Relaxed point defects in AlGa3As4 (I-42m)

Each is one defect in a periodic cell, named by the atoms that it adds and removes. Nearby atoms may have rearranged, and its site needn't be the most stable one. Unless it was free, the lattice is the bulk crystal's, which may come from another functional.

One As vacancy (Al6As23Ga18, charge +3), relaxed in r2SCAN:
47
Lattice="2.835 -8.505 -5.6695 2.835 8.505 -5.6695 8.505 -2.835 5.6695" pbc="T T T"
Ga 5.699 -2.841 -8.559
Ga 8.81 -0.293 -8.194
Ga 5.386 3.123 -8.208
As 4.23 -4.234 -7.129
As 7.049 -1.436 -7.056
As 4.234 1.373 -7.069
Ga 5.966 -5.388 -5.965
Al 8.517 -2.852 -5.652
Al 2.862 -2.8 -5.688
Ga 5.689 0.026 -5.626
Ga 11.326 -0.032 -5.629
Al 8.494 2.821 -5.642
Ga 5.641 5.659 -5.634
As 4.25 -1.399 -4.265
As 4.252 4.226 -4.26
As 12.734 -4.255 -4.221
As 7.09 -4.249 -4.194
As 9.902 -1.414 -4.242
As 7.103 1.415 -4.237
Ga 8.566 -5.688 -2.856
Ga 2.822 0.022 -2.886
Ga 5.698 2.843 -2.855
Ga 11.314 2.822 -2.856
Ga 5.651 -2.781 -2.846
Ga 11.295 -2.826 -2.846
Ga 8.5 -0.003 -2.82
Ga 8.503 5.632 -2.849
As 1.463 -1.442 -1.459
As 9.9 -9.875 -1.45
As 7.132 -7.043 -1.391
As 9.921 -4.254 -1.416
As 4.291 -4.216 -1.386
As 7.085 -1.419 -1.417
As 4.274 1.378 -1.445
As 9.926 1.414 -1.421
As 7.084 4.249 -1.41
Al 11.044 5.371 -0.319
Ga 8.491 -2.845 -0.022
Al 5.71 0.012 -0.005
Al 11.315 -0.003 0
Ga 8.504 2.82 -0.02
As 9.932 -7.076 1.363
As 7.092 -4.253 1.401
As 4.274 -1.424 1.375
As 9.91 -1.437 1.386
As 7.111 1.411 1.406
Ga 8.532 -0.023 2.784

One As vacancy (Al6As23Ga18, charge -3), relaxed in r2SCAN:
47
Lattice="2.835 -8.505 -5.6695 2.835 8.505 -5.6695 8.505 -2.835 5.6695" pbc="T T T"
Ga 5.828 2.18 -8.851
Ga 5.661 -2.795 -8.457
As 7.138 -1.321 -7.14
As 4.23 1.388 -7.054
As 4.306 -4.317 -7.046
Al 8.416 -2.854 -5.686
Ga 5.653 -0.049 -5.664
Al 2.856 2.839 -5.656
Ga 5.343 -6.27 -5.512
Al 3.064 -7.95 -5.42
As 6.966 -4.407 -4.354
As 12.877 -4.117 -4.278
As 9.912 -1.452 -4.264
As 7.107 1.415 -4.269
As 4.263 4.289 -4.256
As 4.243 -1.479 -4.25
Ga 5.432 -7.97 -3.05
Ga 8.469 -5.66 -2.86
Ga 5.652 -2.97 -2.855
Ga 5.685 2.839 -2.854
Ga 11.345 -2.872 -2.812
Ga 2.869 -0.026 -2.82
Ga 8.519 -0.006 -2.843
As 4.184 -4.419 -1.518
As 7.093 -1.476 -1.452
As 9.939 -9.869 -1.408
As 7.106 -7.072 -1.388
As 9.926 -4.298 -1.407
As 4.301 1.405 -1.445
As 9.94 1.438 -1.401
As 7.088 4.295 -1.428
As 1.388 -1.27 -1.29
Ga 2.883 -2.834 -0.07
Ga 8.53 -8.453 0.028
Al 11.339 -5.761 -0.005
Al 5.694 -5.639 -0.017
Ga 8.524 -2.846 -0.001
Al 5.69 -0.025 -0.046
Ga 8.567 2.933 0.009
As 7.081 -4.222 1.444
As 9.932 -1.411 1.426
As 4.18 -1.315 1.404
As 7.106 1.458 1.367
As 10.007 -7.162 1.514
Ga 5.644 -2.729 2.828
Ga 8.503 0.062 2.829
Ga 8.578 -5.615 2.892

One As vacancy (Al6As23Ga18, charge +1), loosely relaxed in r2SCAN:
47
Lattice="2.835 -8.505 -5.6695 2.835 8.505 -5.6695 8.505 -2.835 5.6695" pbc="T T T"
Ga 5.68 -2.854 -8.491
Ga 5.48 2.944 -8.38
As 4.211 -4.276 -7.106
As 7.074 -1.394 -7.122
As 4.216 1.362 -7.069
Ga 5.906 -5.474 -5.902
Al 8.523 -2.804 -5.716
Ga 5.677 -0.025 -5.663
Ga 11.278 -0.027 -5.747
Al 2.832 2.836 -5.657
Al 8.527 2.786 -5.693
Al 3.109 -8.436 -5.37
As 4.238 -1.426 -4.258
As 9.915 -1.421 -4.255
As 7.098 1.398 -4.26
As 4.262 4.241 -4.253
As 7.112 -4.229 -4.24
As 12.806 -4.24 -4.227
Ga 5.351 -8.435 -3.147
Ga 11.314 -2.873 -2.853
Ga 5.709 2.843 -2.863
Ga 8.497 -5.721 -2.835
Ga 5.649 -2.828 -2.85
Ga 2.823 -0.011 -2.848
Ga 8.501 -0.012 -2.832
Ga 11.322 2.877 -2.774
Ga 8.558 5.681 -2.753
As 6.966 -7.15 -1.566
As 4.273 -4.283 -1.435
As 9.906 -4.282 -1.421
As 1.46 -1.391 -1.361
As 7.086 -1.441 -1.421
As 4.301 1.37 -1.447
As 9.929 1.404 -1.408
As 7.103 4.245 -1.402
As 10.04 -9.946 -1.29
Al 11.338 -5.673 -0.003
Ga 2.864 -2.851 0.008
Ga 8.507 -2.852 -0.01
Al 5.696 -0.03 0.018
Ga 8.548 2.845 0
As 9.871 -7.087 1.359
As 7.08 -4.249 1.407
As 4.247 -1.412 1.435
As 9.922 -1.436 1.406
As 7.111 1.42 1.41
Ga 8.48 -0.052 2.822

One As vacancy (Al6As23Ga18, charge -1), relaxed in r2SCAN:
47
Lattice="2.835 -8.505 -5.6695 2.835 8.505 -5.6695 8.505 -2.835 5.6695" pbc="T T T"
Ga 5.681 -2.776 -8.526
Ga 8.154 0.351 -8.427
Ga 6.024 2.462 -8.43
As 4.237 -4.244 -7.173
As 7.076 -1.415 -7.04
As 4.268 1.386 -7.034
Ga 5.206 -6.122 -5.797
Al 3.214 -8.108 -5.724
Al 2.867 2.852 -5.661
Al 8.402 -2.941 -5.637
Ga 5.636 -0.063 -5.614
Ga 11.336 -0.041 -5.629
As 6.869 -4.481 -4.357
As 12.965 -4.033 -4.321
As 4.224 -1.511 -4.268
As 4.276 4.289 -4.255
As 9.877 -1.492 -4.23
As 7.096 1.404 -4.245
Ga 8.449 -5.678 -2.884
Ga 5.667 -2.935 -2.863
Ga 2.868 -0.035 -2.9
Ga 11.385 -2.859 -2.825
Ga 8.499 -0.014 -2.815
Ga 5.68 2.841 -2.844
As 4.245 1.4 -1.485
As 9.953 -9.85 -1.445
As 7.095 -7.075 -1.368
As 4.277 -4.267 -1.351
As 9.912 -4.294 -1.439
As 7.056 -1.455 -1.431
As 1.463 -1.384 -1.417
As 9.947 1.425 -1.405
As 7.09 4.296 -1.429
Al 11.309 -5.769 -0.033
Ga 2.871 -2.774 0.025
Ga 8.516 -2.84 -0.023
Al 5.646 0.025 -0.042
Ga 8.619 2.979 -0.023
Al 5.719 -5.643 0.058
As 7.106 1.508 1.314
As 9.927 -1.41 1.389
As 10.071 -7.279 1.484
As 7.126 -4.225 1.469
As 4.126 -1.213 1.478
Ga 8.469 0.074 2.743
Ga 5.639 -2.73 2.847
Ga 8.59 -5.714 2.857

One As vacancy (Al6As23Ga18, charge +2, atomic moments summing to 0.3 μB), relaxed in r2SCAN:
47
Lattice="2.835 -8.505 -5.6695 2.835 8.505 -5.6695 8.505 -2.835 5.6695" pbc="T T T"
Ga 5.692 -2.848 -8.524
Ga 8.625 -0.135 -8.374
Ga 5.527 2.958 -8.367
As 4.221 -4.25 -7.115
As 7.055 -1.422 -7.069
As 4.239 1.379 -7.081
Ga 5.868 -5.481 -5.873
Al 2.844 -2.818 -5.681
Al 8.514 -2.839 -5.674
Ga 11.323 -0.025 -5.661
Ga 5.654 5.655 -5.66
Ga 5.669 0.007 -5.642
Al 8.499 2.824 -5.65
As 4.249 -1.418 -4.257
As 4.255 4.239 -4.257
As 12.755 -4.257 -4.226
As 7.091 -4.247 -4.21
As 9.91 -1.419 -4.248
As 7.091 1.409 -4.241
Ga 2.829 0.007 -2.874
Ga 8.545 -5.683 -2.842
Ga 5.656 -2.808 -2.832
Ga 11.314 -2.839 -2.844
Ga 8.503 -0.004 -2.828
Ga 5.688 2.844 -2.848
Ga 11.327 2.833 -2.828
Ga 8.504 5.653 -2.831
As 9.922 -9.893 -1.427
As 7.098 -7.061 -1.415
As 9.921 -4.254 -1.416
As 4.276 -4.249 -1.408
As 1.452 -1.42 -1.429
As 7.089 -1.423 -1.418
As 4.269 1.379 -1.438
As 9.928 1.413 -1.418
As 7.085 4.253 -1.412
Al 11.221 5.545 -0.122
Ga 8.499 -2.843 -0.013
Al 5.701 0.002 -0.005
Al 11.337 0.003 -0.008
Ga 8.513 2.833 -0.022
As 9.927 -7.09 1.376
As 7.091 -4.251 1.411
As 4.256 -1.417 1.382
As 9.922 -1.428 1.39
As 7.103 1.422 1.404
Ga 8.514 -0.018 2.791

One As vacancy (Al6As23Ga18, charge -2, atomic moments summing to 0.5 μB), loosely relaxed in r2SCAN:
47
Lattice="2.835 -8.505 -5.6695 2.835 8.505 -5.6695 8.505 -2.835 5.6695" pbc="T T T"
Ga 8.243 0.035 -8.709
Ga 5.665 2.471 -8.739
Ga 5.651 -2.785 -8.514
As 4.249 -4.241 -7.142
As 7.08 -1.434 -7.055
As 4.202 1.39 -7.033
Ga 5.344 -6.038 -5.747
Ga 5.641 -0.036 -5.654
Ga 11.291 0.005 -5.703
Al 8.435 -2.916 -5.648
Al 2.837 2.843 -5.635
Al 3.454 -7.811 -5.129
As 6.93 -4.431 -4.364
As 12.946 -4.038 -4.283
As 4.221 -1.473 -4.266
As 9.89 -1.462 -4.251
As 7.108 1.407 -4.273
As 4.274 4.283 -4.255
Ga 8.437 -5.705 -2.894
Ga 5.639 -2.951 -2.882
Ga 5.711 2.847 -2.861
Ga 11.346 -2.88 -2.822
Ga 2.859 -0.023 -2.833
Ga 8.51 -0.006 -2.83
As 6.995 -7.143 -1.523
As 4.186 -4.396 -1.525
As 7.069 -1.473 -1.456
As 4.303 1.425 -1.479
As 9.877 -4.303 -1.443
As 9.945 1.443 -1.393
As 7.119 4.281 -1.409
As 10.072 -9.875 -1.271
As 1.44 -1.244 -1.247
Ga 2.882 -2.853 -0.065
Al 5.687 0.004 -0.056
Al 5.676 -5.681 -0.048
Al 11.308 -5.727 -0.037
Ga 8.512 -2.845 -0.011
Ga 8.62 2.956 0.034
As 9.888 -7.098 1.433
As 7.088 -4.246 1.428
As 4.288 -1.411 1.405
As 9.909 -1.417 1.428
As 7.113 1.468 1.352
Ga 8.462 0.041 2.82
Ga 8.567 -5.578 2.931
Ga 5.758 -2.758 2.929

One As vacancy (Al6As23Ga18, charge -4, atomic moments summing to 0.5 μB), relaxed in r2SCAN:
47
Lattice="2.835 -8.505 -5.6695 2.835 8.505 -5.6695 8.505 -2.835 5.6695" pbc="T T T"
Ga 5.642 -2.8 -8.459
As 7.131 -1.359 -7.124
As 4.272 1.424 -7.097
As 4.293 -4.294 -7.039
Al 8.436 -2.852 -5.667
Ga 5.657 -0.035 -5.685
Al 2.87 2.826 -5.669
Ga 5.255 -6.202 -5.398
Al 3.157 -8.03 -5.325
As 6.995 -4.371 -4.337
As 12.857 -4.136 -4.283
As 9.93 -1.429 -4.274
As 7.102 1.424 -4.269
As 4.262 4.284 -4.253
As 4.248 -1.454 -4.249
Ga 3.085 -6.226 -3.27
Ga 5.317 -8.086 -3.186
Ga 8.528 0.005 -2.851
Ga 8.45 -5.668 -2.847
Ga 5.674 -2.938 -2.85
Ga 11.356 -2.849 -2.817
Ga 2.866 -0.022 -2.799
Ga 5.666 2.825 -2.826
As 7.04 -7.126 -1.46
As 4.198 -4.393 -1.525
As 9.99 -9.919 -1.359
As 9.92 -4.276 -1.414
As 7.1 -1.444 -1.442
As 4.252 1.433 -1.391
As 9.944 1.44 -1.4
As 7.096 4.285 -1.421
As 1.385 -1.297 -1.295
Ga 2.905 -2.838 -0.065
Ga 8.531 -8.439 -0.024
Al 5.696 -5.657 -0.049
Al 11.329 -5.727 -0.008
Ga 8.52 -2.84 0.005
Al 5.665 -0.023 -0.034
Ga 8.55 2.908 0.031
As 7.078 -4.243 1.429
As 4.212 -1.357 1.418
As 9.934 -1.407 1.43
As 7.09 1.434 1.39
As 9.978 -7.13 1.477
Ga 5.68 -2.741 2.839
Ga 8.583 -5.621 2.868
Ga 8.498 0.046 2.86

One Ga vacancy (Al6As24Ga17, charge -3), loosely relaxed in r2SCAN:
47
Lattice="2.835 -8.505 -5.6695 2.835 8.505 -5.6695 8.505 -2.835 5.6695" pbc="T T T"
Ga 5.67 -2.843 -8.496
As 4.391 1.549 -7.218
As 4.247 -4.254 -7.058
As 7.085 -1.408 -7.076
Al 8.499 -2.824 -5.66
Ga 5.572 0.039 -5.72
Al 2.895 2.762 -5.733
Al 2.923 -8.456 -5.61
Ga 5.617 -5.759 -5.616
As 7.074 -4.253 -4.26
As 4.249 -1.442 -4.254
As 9.939 -1.408 -4.258
As 7.085 1.416 -4.286
As 4.249 4.252 -4.272
As 12.765 -4.227 -4.238
As 4.129 -6.957 -4.116
Ga 5.605 -8.467 -2.922
Ga 8.51 0.016 -2.852
Ga 5.678 2.833 -2.859
Ga 8.487 -5.663 -2.827
Ga 5.605 -2.905 -2.767
Ga 11.389 -2.768 -2.754
Ga 2.837 -0.027 -2.833
As 4.103 -4.4 -1.568
As 9.93 -9.909 -1.37
As 7.055 -7.091 -1.431
As 9.93 -4.253 -1.409
As 1.41 -1.427 -1.403
As 7.088 -1.421 -1.432
As 4.266 1.415 -1.417
As 9.944 1.419 -1.416
As 7.092 4.263 -1.416
Al 5.607 -5.601 -0.08
Ga 2.918 -2.899 -0.068
Ga 8.542 -8.392 0.048
Ga 8.499 -2.84 0.004
Al 5.68 -0.012 -0.005
Ga 8.536 2.846 0.001
Al 11.258 -5.726 0.063
As 7.066 -4.258 1.409
As 4.257 -1.424 1.413
As 9.931 -1.411 1.414
As 7.094 1.423 1.415
As 10.033 -7.205 1.553
Ga 8.558 -5.705 2.757
Ga 5.7 -2.808 2.842
Ga 8.509 -0.003 2.854

One Ga vacancy (Al6As24Ga17, charge -2, atomic moments summing to 0.6 μB), relaxed in r2SCAN:
47
Lattice="2.835 -8.505 -5.6695 2.835 8.505 -5.6695 8.505 -2.835 5.6695" pbc="T T T"
Ga 5.676 -2.838 -8.52
As 4.38 1.555 -7.226
As 4.269 -4.252 -7.071
As 7.064 -1.394 -7.08
Al 8.487 -2.819 -5.663
Ga 5.565 0.055 -5.712
Al 2.894 2.749 -5.723
Al 2.895 -8.471 -5.634
Ga 5.644 -5.744 -5.639
As 7.063 -4.244 -4.256
As 7.094 1.418 -4.297
As 4.258 4.249 -4.284
As 4.146 -6.974 -4.183
As 12.755 -4.219 -4.243
As 4.271 -1.443 -4.242
As 9.932 -1.422 -4.249
Ga 5.604 -8.447 -2.87
Ga 5.683 2.832 -2.866
Ga 8.476 -5.67 -2.832
Ga 2.835 -0.032 -2.834
Ga 8.507 0.014 -2.85
Ga 5.619 -2.898 -2.738
Ga 11.387 -2.776 -2.736
As 4.111 -4.386 -1.568
As 9.92 -9.924 -1.391
As 7.048 -7.073 -1.41
As 9.914 -4.265 -1.416
As 1.438 -1.438 -1.382
As 7.104 -1.418 -1.417
As 4.271 1.412 -1.433
As 9.942 1.408 -1.406
As 7.086 4.26 -1.409
Al 5.603 -5.584 -0.064
Ga 8.518 -8.456 0.025
Al 11.316 -5.699 0.033
Ga 2.942 -2.901 -0.045
Ga 8.508 -2.849 0.017
Al 5.675 -0.009 -0.001
Ga 8.528 2.842 0.007
As 7.085 -4.275 1.42
As 4.244 -1.404 1.428
As 9.928 -1.413 1.425
As 7.089 1.421 1.421
As 9.983 -7.157 1.46
Ga 8.557 -5.705 2.831
Ga 5.681 -2.824 2.839
Ga 8.509 -0.002 2.855

One Al vacancy (Al5As24Ga18, charge -3), loosely relaxed in r2SCAN:
47
Lattice="2.835 -8.505 -5.6695 2.835 8.505 -5.6695 8.505 -2.835 5.6695" pbc="T T T"
Ga 5.586 -2.798 -8.565
As 4.251 -4.272 -7.095
As 7.084 -1.422 -7.11
As 4.252 1.414 -7.111
Al 2.841 -2.865 -5.673
Al 8.51 -2.826 -5.691
Ga 5.673 -0.002 -5.689
Al 2.84 2.814 -5.665
Ga 5.601 -5.729 -5.603
As 4.1 -7.241 -4.419
As 12.909 -4.116 -4.398
As 7.094 -4.257 -4.271
As 4.254 -1.422 -4.254
As 9.934 -1.417 -4.262
As 4.251 4.256 -4.257
As 7.093 1.422 -4.25
Ga 5.606 -8.436 -2.919
Ga 2.918 -5.731 -2.913
Ga 11.399 -2.915 -2.91
Ga 8.503 -5.674 -2.83
Ga 5.68 -2.849 -2.84
Ga 2.783 -0.085 -2.77
Ga 8.539 0.01 -2.829
Ga 5.663 2.847 -2.82
As 7.066 -7.089 -1.423
As 4.257 -4.263 -1.417
As 9.934 -4.252 -1.412
As 7.094 -1.41 -1.414
As 4.238 1.419 -1.411
As 9.935 1.433 -1.389
As 7.111 4.257 -1.411
As 10.048 -10.051 -1.261
As 1.289 -1.287 -1.259
Ga 8.552 -8.544 -0.08
Ga 2.789 -2.79 -0.071
Al 5.691 -5.652 0.01
Ga 8.511 -2.841 0.018
Al 5.655 0.006 0.004
Ga 8.562 2.893 0.086
As 9.921 -7.098 1.419
As 4.245 -1.422 1.412
As 9.925 -1.424 1.442
As 7.089 1.416 1.418
As 7.095 -4.25 1.452
Ga 8.6 -5.626 2.901
Ga 5.724 -2.74 2.89
Ga 8.418 -0.063 2.9

One Al vacancy (Al5As24Ga18, charge -2, atomic moments summing to 0.6 μB), relaxed in r2SCAN:
47
Lattice="2.835 -8.505 -5.6695 2.835 8.505 -5.6695 8.505 -2.835 5.6695" pbc="T T T"
Ga 5.58 -2.779 -8.564
As 4.279 -4.269 -7.078
As 7.095 -1.423 -7.126
As 4.26 1.412 -7.11
Al 2.839 -2.866 -5.673
Al 8.516 -2.818 -5.686
Ga 5.678 -0.013 -5.695
Al 2.845 2.831 -5.687
Ga 5.621 -5.726 -5.573
As 4.111 -7.233 -4.418
As 12.889 -4.106 -4.411
As 7.109 -4.247 -4.261
As 4.262 -1.428 -4.26
As 4.238 4.269 -4.253
As 9.946 -1.429 -4.243
As 7.082 1.418 -4.248
Ga 5.606 -8.416 -2.895
Ga 2.931 -5.742 -2.894
Ga 11.402 -2.931 -2.885
Ga 8.504 -5.685 -2.821
Ga 5.68 -2.847 -2.831
Ga 2.796 -0.067 -2.798
Ga 8.531 0.007 -2.828
Ga 5.66 2.849 -2.816
As 10.008 -10.019 -1.353
As 7.088 -7.107 -1.403
As 4.246 -4.253 -1.413
As 9.924 -4.257 -1.404
As 7.094 -1.412 -1.405
As 4.226 1.425 -1.414
As 9.928 1.445 -1.408
As 7.106 4.249 -1.403
As 1.301 -1.297 -1.325
Ga 8.563 -8.551 -0.01
Al 5.676 -5.663 0.012
Ga 2.779 -2.785 -0.041
Ga 8.509 -2.845 0.023
Al 5.643 0.001 0.004
Ga 8.56 2.881 0.097
As 9.944 -7.109 1.436
As 7.082 -4.261 1.44
As 4.218 -1.407 1.42
As 9.937 -1.411 1.424
As 7.079 1.404 1.417
Ga 8.577 -5.634 2.873
Ga 5.689 -2.789 2.864
Ga 8.477 -0.034 2.884

One interstitial As atom (Al6As25Ga18, charge +1), relaxed in r2SCAN:
49
Lattice="2.835 -8.505 -5.6695 2.835 8.505 -5.6695 8.505 -2.835 5.6695" pbc="T T T"
Ga 5.64 -2.784 -8.48
Ga 8.484 0.014 -8.489
As 4.262 -4.228 -7.069
As 7.076 -1.391 -7.064
As 4.281 1.425 -7.084
Ga 5.658 -5.672 -5.682
Al 8.473 -2.812 -5.663
Ga 5.661 0.002 -5.676
Al 14.149 -2.817 -5.642
Al 2.967 2.84 -5.642
Ga 5.668 5.671 -5.645
As 4.257 -7.08 -4.258
As 7.104 -4.292 -4.277
As 4.245 -1.424 -4.279
As 9.916 -1.395 -4.273
As 7.018 1.491 -4.288
As 12.731 -4.183 -4.19
As 4.249 4.3 -4.193
Ga 5.604 -2.943 -2.952
Ga 8.483 0.079 -3.003
Ga 8.51 -5.712 -2.865
Ga 2.848 -5.674 -2.85
Ga 11.289 -2.77 -2.78
Ga 5.657 2.876 -2.792
Ga 8.471 5.712 -2.798
Ga 2.944 -0.084 -2.728
As 6.885 -1.445 -1.464
As 9.898 -9.909 -1.379
As 7.074 -7.072 -1.42
As 9.91 -4.29 -1.439
As 4.227 -4.243 -1.42
As 1.413 -1.411 -1.372
As 4.275 1.44 -1.385
As 9.953 1.642 -1.406
As 7.059 4.301 -1.389
As 9.101 -0.587 -0.572
Ga 8.479 -8.487 -0.014
Al 5.652 -5.66 -0.034
Al 11.33 -5.674 -0.018
Ga 8.441 -3.022 0.003
Al 5.636 0.017 0.042
Ga 8.48 2.95 0.053
As 9.937 -7.103 1.391
As 4.226 -1.404 1.442
As 7.121 1.405 1.406
As 7.011 -4.277 1.47
As 9.939 -1.466 1.628
Ga 8.615 -5.608 2.756
Ga 8.484 0.021 2.914

One interstitial As atom (Al6As25Ga18, charge +3), loosely relaxed in r2SCAN:
49
Lattice="2.835 -8.505 -5.6695 2.835 8.505 -5.6695 8.505 -2.835 5.6695" pbc="T T T"
Ga 5.704 -2.778 -8.533
Ga 8.462 0.076 -8.452
Ga 5.627 2.84 -8.495
As 7.09 -1.4 -7.079
As 4.232 1.418 -7.072
As 4.353 -4.146 -6.998
Ga 5.673 0.023 -5.681
Al 8.44 2.872 -5.67
Ga 5.66 5.652 -5.689
Ga 5.664 -5.651 -5.604
Al 2.859 -2.823 -5.609
Al 8.45 -2.811 -5.627
Ga 11.265 0.068 -5.639
As 12.759 -4.24 -4.269
As 4.233 4.278 -4.263
As 4.215 -7.068 -4.249
As 7.071 -4.235 -4.204
As 4.273 -1.377 -4.235
As 9.91 -1.421 -4.245
As 7.074 1.429 -4.244
Ga 11.374 -2.808 -2.869
Ga 8.538 0.054 -2.859
Ga 5.623 2.832 -2.89
Ga 8.453 -5.677 -2.816
Ga 5.617 -2.852 -2.811
Ga 2.821 -0.025 -2.824
Ga 8.302 5.548 -2.662
As 10.033 -4.344 -1.508
As 4.161 1.498 -1.468
As 9.859 -9.908 -1.388
As 7.05 -7.034 -1.382
As 4.211 -4.249 -1.417
As 1.431 -1.397 -1.398
As 7.106 -1.416 -1.419
As 9.927 1.453 -1.438
As 6.946 4.142 -1.304
Ga 8.651 -2.966 -0.159
Al 5.564 0.111 -0.12
Al 0.012 -0.009 -0.007
Al 11.334 0.041 -0.038
Ga 8.548 2.822 0.003
As 9.906 -7.07 1.416
As 7.077 -4.221 1.436
As 4.221 -1.371 1.425
As 9.909 -1.422 1.403
As 7.075 1.412 1.421
As 7.076 -1.441 1.454
Ga 8.551 -5.647 2.869
Ga 8.626 0.147 2.993

One interstitial As atom (Al6As25Ga18, charge -1), loosely relaxed in r2SCAN:
49
Lattice="2.835 -8.505 -5.6695 2.835 8.505 -5.6695 8.505 -2.835 5.6695" pbc="T T T"
Ga 5.682 -2.814 -8.566
Ga 8.672 -0.128 -8.268
Ga 5.49 2.966 -8.222
As 4.307 -4.235 -7.147
As 7.068 -1.461 -7.023
As 4.175 1.381 -6.963
Ga 5.755 -5.681 -5.712
Al 2.864 -8.385 -5.626
Al 2.845 -2.929 -5.642
Al 8.508 -2.874 -5.641
Ga 5.654 -0.04 -5.62
Ga 11.386 -0.032 -5.624
As 5.164 -7.905 -4.703
As 3.351 -6.159 -4.672
As 12.792 -4.192 -4.27
As 7.133 1.388 -4.289
As 4.279 4.283 -4.293
As 7.096 -4.287 -4.22
As 4.232 -1.462 -4.231
As 9.931 -1.442 -4.227
Ga 5.728 2.841 -2.931
Ga 8.525 -5.694 -2.82
Ga 5.66 -2.868 -2.831
Ga 11.347 -2.863 -2.813
Ga 2.822 -0.013 -2.834
Ga 8.513 -0.015 -2.818
Ga 11.26 2.884 -2.823
As 9.871 -9.962 -1.46
As 4.342 1.443 -1.535
As 9.945 -4.289 -1.384
As 1.339 -1.397 -1.444
As 7.081 -1.433 -1.414
As 9.898 1.428 -1.388
As 7.085 4.247 -1.43
As 7.162 -7.084 -1.339
As 4.253 -4.207 -1.337
Al 5.683 -5.682 -0.01
Ga 8.509 -2.851 -0.002
Ga 2.819 -2.745 -0.013
Al 5.656 0.008 -0.011
Ga 8.502 2.868 0.016
Al 11.291 0.017 0.057
As 7.07 -4.266 1.401
As 4.338 -1.483 1.441
As 9.889 -1.419 1.439
As 7.091 1.425 1.413
As 9.811 -7.008 1.492
Ga 5.697 -2.89 2.806
Ga 8.474 -0.007 2.855

One interstitial As atom (Al6As25Ga18, charge -3), loosely relaxed in r2SCAN:
49
Lattice="2.835 -8.505 -5.6695 2.835 8.505 -5.6695 8.505 -2.835 5.6695" pbc="T T T"
Al 5.825 -0.147 -11.083
Ga 5.648 2.794 -8.475
Ga 5.708 -2.976 -8.376
Ga 8.522 -0.151 -8.422
As 4.278 1.309 -7.065
As 4.257 -4.336 -6.961
As 7.19 -1.635 -6.944
Al 8.47 2.781 -5.655
Ga 5.477 5.61 -5.702
Al 8.697 -3.308 -5.597
Ga 5.715 -0.137 -5.645
Ga 11.404 -0.132 -5.647
Ga 5.69 -5.68 -5.512
As 9.324 -5.792 -5.111
As 9.941 -1.57 -4.264
As 12.854 -4.41 -4.158
As 4.177 -1.436 -4.218
As 7.083 1.356 -4.229
As 4.2 4.164 -4.245
As 4.318 -7.138 -4.087
As 6.925 -4.187 -4.037
Ga 8.515 -0.117 -2.882
Ga 8.479 -5.796 -2.834
Ga 11.375 -2.948 -2.849
Ga 2.789 0.008 -2.849
Ga 5.786 2.915 -2.807
Ga 5.51 -2.802 -2.724
As 7.388 4.562 -1.815
As 1.334 -1.45 -1.471
As 9.957 1.333 -1.468
As 4.179 1.498 -1.484
As 9.927 -4.328 -1.435
As 7.019 -1.369 -1.407
As 7.081 -7.185 -1.333
As 4.155 -4.297 -1.332
As 10.086 -10.178 -1.087
Ga 8.672 3.041 -0.272
Ga 8.497 -2.864 -0.105
Al 11.304 -5.72 0.028
Al 11.342 -0.087 -0.008
Al 5.66 0.22 -0.043
As 4 -1.352 1.144
As 7.071 -4.218 1.315
As 9.896 -7.129 1.447
As 9.912 -1.494 1.375
As 6.559 0.095 2.144
Ga 5.906 -2.311 2.448
Ga 8.426 -5.659 2.759
Ga 8.66 -0.285 3.093

One interstitial As atom (Al6As25Ga18, charge +2, atomic moments summing to 0.6 μB), loosely relaxed in r2SCAN:
49
Lattice="2.835 -8.505 -5.6695 2.835 8.505 -5.6695 8.505 -2.835 5.6695" pbc="T T T"
Ga 5.692 -2.795 -8.514
Ga 8.371 0.068 -8.475
As 4.265 1.415 -7.099
As 4.338 -4.18 -7.002
As 7.068 -1.408 -7.049
Ga 5.669 0.02 -5.658
Ga 11.252 0.071 -5.665
Al 2.899 2.869 -5.714
Al 8.424 2.888 -5.69
Ga 5.564 5.683 -5.692
Ga 5.683 -5.656 -5.607
Al 2.866 -2.828 -5.614
Al 8.459 -2.824 -5.623
As 4.178 -7.037 -4.274
As 12.77 -4.245 -4.271
As 7.096 -4.259 -4.189
As 4.307 -1.415 -4.22
As 9.917 -1.422 -4.246
As 7.086 1.434 -4.236
As 4.235 4.268 -4.243
Ga 2.78 -5.634 -2.854
Ga 11.377 -2.82 -2.866
Ga 5.635 2.824 -2.863
Ga 8.483 -5.702 -2.799
Ga 5.656 -2.869 -2.784
Ga 2.906 -0.032 -2.816
Ga 8.545 0.049 -2.844
Ga 8.219 5.625 -2.745
As 10.023 -4.325 -1.476
As 9.838 -9.896 -1.427
As 7.01 -7.046 -1.409
As 4.171 -4.219 -1.408
As 1.399 -1.367 -1.448
As 7.126 -1.411 -1.396
As 9.949 1.445 -1.424
As 4.215 1.466 -1.416
As 6.976 4.162 -1.315
Ga 8.707 -2.896 -0.08
Al 5.539 0.036 -0.02
Ga 8.547 2.816 0.003
As 9.872 -7.047 1.4
As 7.039 -4.193 1.415
As 4.051 -1.372 1.424
As 10.09 -1.423 1.409
As 7.104 1.395 1.435
As 7.088 -1.435 1.458
Ga 8.503 -5.616 2.838
Ga 8.708 0.067 2.912
Al 8.488 -2.826 5.632
